Relaxed point defects in YbRh3Ge2 (Imma)

Each is one defect in a periodic cell, named by the atoms that it adds and removes. Nearby atoms may have rearranged, and its site needn't be the most stable one. Unless it was free, the lattice is the bulk crystal's, which may come from another functional.

One interstitial He atom (Ge16HeRh24Yb8), relaxed in r2SCAN with the lattice free:
49
Lattice="-3.6929 -4.8575 -2.8186 -3.6773 -4.8568 8.4339 -14.7535 -0.0018 -0.021" pbc="T T T"
Rh -5.751 -4.848 -2.8
Ge -11.054 -4.147 -1.668
Ge -3.656 -4.123 -1.651
Rh -12.83 -2.466 -1.398
Rh -9.271 -2.451 -1.403
Rh -5.466 -2.443 -1.404
Rh -16.601 -2.453 -1.301
Ge -7.368 -4.051 -1.15
Ge -14.731 -4.067 -1.141
Rh -16.795 -4.896 0.023
Rh -12.686 -4.883 0.016
Rh -9.418 -4.873 0.003
Rh -5.308 -4.86 -0.003
Rh -9.433 -0.047 0.024
Rh -5.287 -0.025 0.007
Rh -12.648 -0.08 0.052
Ge -14.735 -5.705 1.17
Ge -7.372 -5.689 1.161
Yb -11.055 -2.438 1.184
Yb -3.663 -2.434 1.192
Rh -12.832 -7.305 1.423
Rh -9.273 -7.29 1.418
Yb -14.747 -2.464 1.647
Ge -18.447 -5.632 1.671
Ge -11.049 -5.609 1.688
Yb -7.355 -2.46 1.654
Rh -16.352 -4.908 2.82
Rh -13.123 -4.874 2.832
Rh -8.977 -4.851 2.815
Rh -5.762 -4.819 2.787
Yb -14.664 -7.322 3.999
Yb -7.635 -7.316 4.013
Ge -3.682 -4.065 3.966
Ge -11.046 -4.048 3.974
Rh -16.563 -2.448 4.119
He -20.267 -7.307 4.216
Rh -12.944 -2.455 4.243
Yb -18.145 -7.297 4.441
Yb -11.117 -7.29 4.455
Ge -14.753 -4.118 4.501
Ge -7.35 -4.143 4.516
Rh -16.838 -4.91 5.609
Rh -12.642 -4.861 5.649
Rh -9.445 -4.895 5.623
Rh -5.249 -4.845 5.663
Ge -14.738 -5.613 6.757
Ge -7.335 -5.637 6.772
Ge -18.405 -5.691 7.306
Ge -11.041 -5.707 7.298
